Relaxed point defects in LaCa3H9 (P3m1)

Each is one defect in a periodic cell, named by the atoms that it adds and removes. Nearby atoms may have rearranged, and its site needn't be the most stable one. Unless it was free, the lattice is the bulk crystal's, which may come from another functional.

One La vacancy (Ca27H81La8), relaxed in r2SCAN:
116
Lattice="7.7833 0 -9.5375 -3.8917 6.7406 -9.5375 7.7833 13.4811 -9.5375" pbc="T T T"
Ca 9.789 16.882 -25.425
H 11.695 17.999 -24.597
H 7.782 13.515 -23.123
H 9.742 16.831 -23.099
Ca 9.768 14.618 -22.358
Ca 7.785 17.975 -22.379
H 11.729 15.701 -21.611
H 7.801 15.781 -21.515
H 7.783 11.092 -20.034
H 7.76 13.491 -19.953
H 13.499 14.634 -20.007
H 5.746 14.709 -20.001
H 9.858 14.673 -20.027
H 7.821 17.995 -19.875
La 5.863 12.418 -19.065
La 9.64 12.401 -19.093
Ca 3.893 15.704 -19.057
La 7.806 15.656 -19.056
Ca 7.786 8.988 -19.006
H 9.764 10.131 -18.379
H 5.825 10.121 -18.294
H 11.669 13.466 -18.349
H 5.851 16.863 -18.336
H 3.945 13.563 -18.22
H 5.252 7.542 -17.795
H 7.779 11.901 -17.809
H 9.147 14.257 -17.772
H 3.895 18.651 -17.765
H 6.428 14.296 -17.745
H 7.763 9 -16.674
H 11.748 9.053 -16.673
H 9.9 12.238 -16.711
H 13.443 12.25 -16.689
H 3.904 15.782 -16.652
H 7.788 15.945 -16.681
H 3.916 9.12 -16.621
H 5.739 12.257 -16.626
H 2.051 12.298 -16.527
Ca 3.911 6.737 -15.985
Ca 9.709 10.068 -15.961
Ca 7.804 13.455 -15.997
Ca 7.807 6.794 -15.934
Ca 1.915 9.901 -15.924
Ca 5.886 10.067 -15.924
Ca 11.658 13.487 -15.917
Ca 4.065 13.603 -15.935
Ca 5.828 16.87 -15.897
H 3.674 11.357 -15.206
H 1.964 14.498 -15.217
H 1.917 7.793 -15.088
H 5.869 7.848 -15.078
H 9.701 7.904 -15.065
H 7.808 11.204 -15.112
H 11.683 11.196 -15.109
H 5.909 14.633 -15.095
H 9.706 14.593 -15.093
H 3.855 6.783 -13.661
H 5.87 3.329 -13.56
H -0.031 6.716 -13.573
H 7.852 6.758 -13.574
H 1.93 10.078 -13.584
H 5.775 10.137 -13.601
H 9.75 10.119 -13.573
H 7.79 13.442 -13.599
H 3.939 13.496 -13.581
Ca 3.862 11.239 -12.885
Ca 7.778 4.517 -12.794
Ca 1.975 7.824 -12.753
Ca 9.736 7.888 -12.773
Ca 0.008 11.231 -12.815
Ca 7.777 11.209 -12.813
Ca 5.875 14.592 -12.79
Ca 3.934 4.579 -12.705
Ca 5.784 7.812 -12.729
H 5.894 5.606 -12.372
H -0.011 8.994 -12.089
H 7.809 8.976 -12.089
H 1.82 5.611 -11.984
H 9.732 5.648 -12.003
H 3.812 9.109 -11.991
H 1.988 12.349 -12.023
H 5.785 12.315 -11.985
H 9.763 12.318 -11.978
H 3.651 6.876 -11.02
H 3.547 4.21 -10.527
H 8.067 4.334 -10.52
H -1.822 7.942 -10.472
H 1.745 7.976 -10.481
H 5.913 8.317 -10.543
H 7.787 11.09 -10.475
H 3.889 11.199 -10.361
H 7.768 13.501 -10.425
La 2.12 5.754 -9.569
La 3.863 8.774 -9.579
La 7.743 2.199 -9.523
Ca 3.922 2.26 -9.529
La -2.026 5.677 -9.54
La 5.913 12.377 -9.527
H 0.004 6.706 -8.824
H 5.793 3.287 -8.679
H 1.969 3.434 -8.726
H 5.795 10.061 -8.728
H 4.143 6.601 -8.573
H 6.393 0.767 -8.212
H 2.172 7.746 -8.173
H 5.734 5.679 -7.709
H -1.753 5.532 -7.152
H 3.843 2.223 -7.123
H 1.925 5.54 -7.123
Ca 1.949 3.328 -6.358
Ca 3.726 6.849 -6.377
H 3.984 4.556 -5.679
H 0.03 4.522 -5.551
H 1.965 3.398 -4.036
Ca 1.948 1.117 -3.251
H -0.006 2.247 -2.464
